Relaxed crystal structures

Pa2NiC2 (I4/mmm), relaxed in r2SCAN:
{"group": "I4/mmm", "cell": {"a": 3.588, "c": 11.923}, "sites": [["Pa", "4e", 0, 0, 0.3553], ["Ni", "2a", 0, 0, 0], ["C", "4e", 0, 0, 0.1621]]}

Pa2CuC2 (I4/mmm), relaxed in r2SCAN:
{"group": "I4/mmm", "cell": {"a": 3.605, "c": 12.143}, "sites": [["Pa", "4e", 0, 0, 0.3535], ["Cu", "2a", 0, 0, 0], ["C", "4e", 0, 0, 0.1624]]}

Pa2ZnC2 (I4/mmm), relaxed in r2SCAN:
{"group": "I4/mmm", "cell": {"a": 3.59, "c": 12.585}, "sites": [["Pa", "4e", 0, 0, 0.3526], ["Zn", "2a", 0, 0, 0], ["C", "4e", 0, 0, 0.1678]]}

Sc2VC2 (P-3m1), no spin, relaxed in r2SCAN:
{"group": "P-3m1", "cell": {"a": 3.139, "c": 7.838}, "sites": [["Sc", "2d", "1/3", "2/3", 0.6922], ["V", "1a", 0, 0, 0], ["C", "2d", "1/3", "2/3", 0.1485]]}

Ti2TaC2 (P-3m1), relaxed in PBEsol:
{"group": "P-3m1", "cell": {"a": 3.11, "c": 7.232}, "sites": [["Ti", "2d", "1/3", "2/3", 0.6722], ["Ta", "1a", 0, 0, 0], ["C", "2d", "1/3", "2/3", 0.1822]]}

Ti2NbC2 (R-3m), relaxed in r2SCAN:
{"group": "R-3m", "cell": {"a": 3.114, "c": 22.227}, "sites": [["Ti", "6c", 0, 0, 0.2238], ["Nb", "3a", 0, 0, 0], ["C", "6c", 0, 0, 0.3942]]}

Ti2TaC2 (R-3m), relaxed in r2SCAN:
{"group": "R-3m", "cell": {"a": 3.107, "c": 22.153}, "sites": [["Ti", "6c", 0, 0, 0.2234], ["Ta", "3a", 0, 0, 0], ["C", "6c", 0, 0, 0.3934]]}

ScNb2C2 (R-3m), relaxed in PBEsol:
{"group": "R-3m", "cell": {"a": 3.168, "c": 22.77}, "sites": [["Nb", "6c", 0, 0, 0.2218], ["Sc", "3a", 0, 0, 0], ["C", "6c", 0, 0, 0.3965]]}

VMo2C2 (R-3m), relaxed in PBEsol:
{"group": "R-3m", "cell": {"a": 2.953, "c": 21.486}, "sites": [["Mo", "6c", 0, 0, 0.222], ["V", "3a", 0, 0, 0], ["C", "6c", 0, 0, 0.3891]]}

Pa2CoC2 (I4/mmm), relaxed in r2SCAN:
{"group": "I4/mmm", "cell": {"a": 3.555, "c": 12.21}, "sites": [["Pa", "4e", 0, 0, 0.3542], ["Co", "2a", 0, 0, 0], ["C", "4e", 0, 0, 0.1635]]}

Y2PaC2 (P-3m1), relaxed in r2SCAN:
{"group": "P-3m1", "cell": {"a": 3.612, "c": 9.07}, "sites": [["Y", "2d", "1/3", "2/3", 0.6891], ["Pa", "1a", 0, 0, 0], ["C", "2d", "1/3", "2/3", 0.1583]]}

PaSc2C2 (P-3m1), relaxed in r2SCAN:
{"group": "P-3m1", "cell": {"a": 3.44, "c": 8.586}, "sites": [["Sc", "2d", "1/3", "2/3", 0.6839], ["Pa", "1a", 0, 0, 0], ["C", "2d", "1/3", "2/3", 0.183]]}

Pa2AlC2 (I4/mmm), relaxed in PBEsol:
{"group": "I4/mmm", "cell": {"a": 3.544, "c": 12.757}, "sites": [["Pa", "4e", 0, 0, 0.3508], ["Al", "2a", 0, 0, 0], ["C", "4e", 0, 0, 0.167]]}

Pa2SiC2 (I4/mmm), relaxed in PBEsol:
{"group": "I4/mmm", "cell": {"a": 3.612, "c": 11.526}, "sites": [["Pa", "4e", 0, 0, 0.3644], ["Si", "2a", 0, 0, 0], ["C", "4e", 0, 0, 0.1674]]}

Pa2GaC2 (I4/mmm), relaxed in r2SCAN:
{"group": "I4/mmm", "cell": {"a": 3.558, "c": 12.952}, "sites": [["Pa", "4e", 0, 0, 0.3516], ["Ga", "2a", 0, 0, 0], ["C", "4e", 0, 0, 0.1702]]}

Pa2AlC2 (I4/mmm), relaxed in r2SCAN:
{"group": "I4/mmm", "cell": {"a": 3.583, "c": 12.802}, "sites": [["Pa", "4e", 0, 0, 0.3509], ["Al", "2a", 0, 0, 0], ["C", "4e", 0, 0, 0.1661]]}

Pa2AlC2 (Pnma), relaxed in r2SCAN:
{"group": "Pnma", "cell": {"a": 6.601, "b": 5.078, "c": 9.763}, "sites": [["Pa", "4c", 0.8216, 0.25, 0.0611], ["Pa", "4c", 0.9631, 0.25, 0.7173], ["Al", "4c", 0.2884, 0.25, 0.1173], ["C", "4c", 0.0414, 0.25, 0.2599], ["C", "4c", 0.1433, 0.25, 0.9287]]}

Pa2AlC2 (Cmcm), relaxed in r2SCAN:
{"group": "Cmcm", "cell": {"a": 3.544, "b": 25.333, "c": 3.746}, "sites": [["Pa", "4c", 0, 0.202, 0.25], ["Pa", "4c", 0, 0.3988, 0.25], ["Al", "4c", 0, 0.0305, 0.25], ["C", "4c", 0, 0.1073, 0.25], ["C", "4c", 0, 0.3046, 0.25]]}

Pa2AlC2 (P4/nmm), relaxed in r2SCAN:
{"group": "P4/nmm", "origin": 2, "cell": {"a": 3.61, "c": 12.754}, "sites": [["Pa", "2c", 0.25, 0.25, 0.0978], ["Pa", "2c", 0.25, 0.25, 0.7076], ["Al", "2c", 0.25, 0.25, 0.4555], ["C", "2c", 0.25, 0.25, 0.2978], ["C", "2c", 0.25, 0.25, 0.8984]]}
